Relaxed crystal structures

V8Ru16ZnGe7 (Fm-3m), relaxed in r2SCAN:
{"group": "Fm-3m", "cell": {"a": 11.954}, "sites": [["Ru", "32f", 0.1262, 0.1262, 0.1262], ["Ru", "32f", 0.3755, 0.3755, 0.3755], ["V", "24e", 0.2467, 0, 0], ["V", "8c", 0.25, 0.25, 0.25], ["Zn", "4a", 0, 0, 0], ["Ge", "4b", 0.5, 0.5, 0.5], ["Ge", "24d", 0, 0.25, 0.25]]}

Cr8Ru16CuAl7 (Fm-3m), relaxed in r2SCAN:
{"group": "Fm-3m", "cell": {"a": 11.866}, "sites": [["Ru", "32f", 0.125, 0.125, 0.125], ["Ru", "32f", 0.3753, 0.3753, 0.3753], ["Cr", "24e", 0.2477, 0, 0], ["Cr", "8c", 0.25, 0.25, 0.25], ["Cu", "4a", 0, 0, 0], ["Al", "4b", 0.5, 0.5, 0.5], ["Al", "24d", 0, 0.25, 0.25]]}

Ta2V6Ru16ZnGe7 (Fm-3m), relaxed in r2SCAN:
{"group": "Fm-3m", "cell": {"a": 12.056}, "sites": [["Ru", "32f", 0.125, 0.125, 0.125], ["Ru", "32f", 0.3764, 0.3764, 0.3764], ["V", "24e", 0.247, 0, 0], ["Ta", "8c", 0.25, 0.25, 0.25], ["Zn", "4a", 0, 0, 0], ["Ge", "4b", 0.5, 0.5, 0.5], ["Ge", "24d", 0, 0.25, 0.25]]}

Sc2V6Ru16ZnGe3Sb4 (R-3m), relaxed in r2SCAN:
{"group": "R-3m", "cell": {"a": 8.676, "c": 21.26}, "sites": [["Ru", "6c", 0, 0, 0.1222], ["Ru", "6c", 0, 0, 0.3759], ["Ru", "18h", 0.8349, 0.1651, 0.039], ["Ru", "18h", 0.4967, 0.5033, 0.1234], ["V", "18h", 0.165, 0.835, 0.0792], ["Sc", "6c", 0, 0, 0.2524], ["Zn", "3a", 0, 0, 0], ["Ge", "9e", 0.5, 0, 0], ["Sb", "3b", 0, 0, 0.5], ["Sb", "9d", 0.5, 0, 0.5]]}

V2CoRu3GeAs (Pmm2), relaxed in PBEsol:
{"group": "Pmm2", "cell": {"a": 4.184, "b": 4.191, "c": 5.91}, "sites": [["V", "1a", 0, 0, 0.007], ["V", "1d", 0.5, 0.5, 0.4979], ["Ge", "1a", 0, 0, 0.4941], ["As", "1d", 0.5, 0.5, 0.0147], ["Co", "1b", 0, 0.5, 0.2512], ["Ru", "1c", 0.5, 0, 0.2502], ["Ru", "1b", 0, 0.5, 0.7573], ["Ru", "1c", 0.5, 0, 0.752]]}

Ta3V5Ru16ZnSi7 (I-4m2), relaxed in r2SCAN:
{"group": "I-4m2", "cell": {"a": 8.466, "c": 11.948}, "sites": [["Ru", "8i", 0.2568, 0, 0.1262], ["Ru", "8i", 0.2541, 0, 0.8754], ["Ru", "8i", 0.2501, 0, 0.377], ["Ru", "8i", 0.2487, 0, 0.6225], ["V", "8g", 0.2483, 0.2483, 0], ["V", "2d", 0, 0.5, 0.75], ["Ta", "4e", 0, 0, 0.2478], ["Ta", "2c", 0, 0.5, 0.25], ["Zn", "2a", 0, 0, 0], ["Si", "2b", 0, 0, 0.5], ["Si", "4f", 0, 0.5, 0.997], ["Si", "8h", 0.2531, 0.7531, 0.25]]}

Ta2V6Fe4Ru12ZnGe7 (F-43m), relaxed in r2SCAN:
{"group": "F-43m", "cell": {"a": 11.97}, "sites": [["Ru", "16e", 0.1236, 0.1236, 0.1236], ["Ru", "16e", 0.8756, 0.8756, 0.8756], ["Fe", "16e", 0.3788, 0.3788, 0.3788], ["Ru", "16e", 0.6238, 0.6238, 0.6238], ["V", "24f", 0.2522, 0, 0], ["Ta", "4c", 0.25, 0.25, 0.25], ["Ta", "4d", 0.75, 0.75, 0.75], ["Zn", "4a", 0, 0, 0], ["Ge", "4b", 0.5, 0.5, 0.5], ["Ge", "24g", 0.006, 0.25, 0.25]]}

FeRu2P3 (Pnma), relaxed in r2SCAN:
{"group": "Pnma", "cell": {"a": 5.436, "b": 9.47, "c": 5.993}, "sites": [["Fe", "4c", 0.0024, 0.25, 0.2079], ["Ru", "8d", -0.0065, 0.591, 0.2007], ["P", "4c", 0.1943, 0.25, 0.5522], ["P", "8d", 0.1907, 0.5858, 0.575]]}
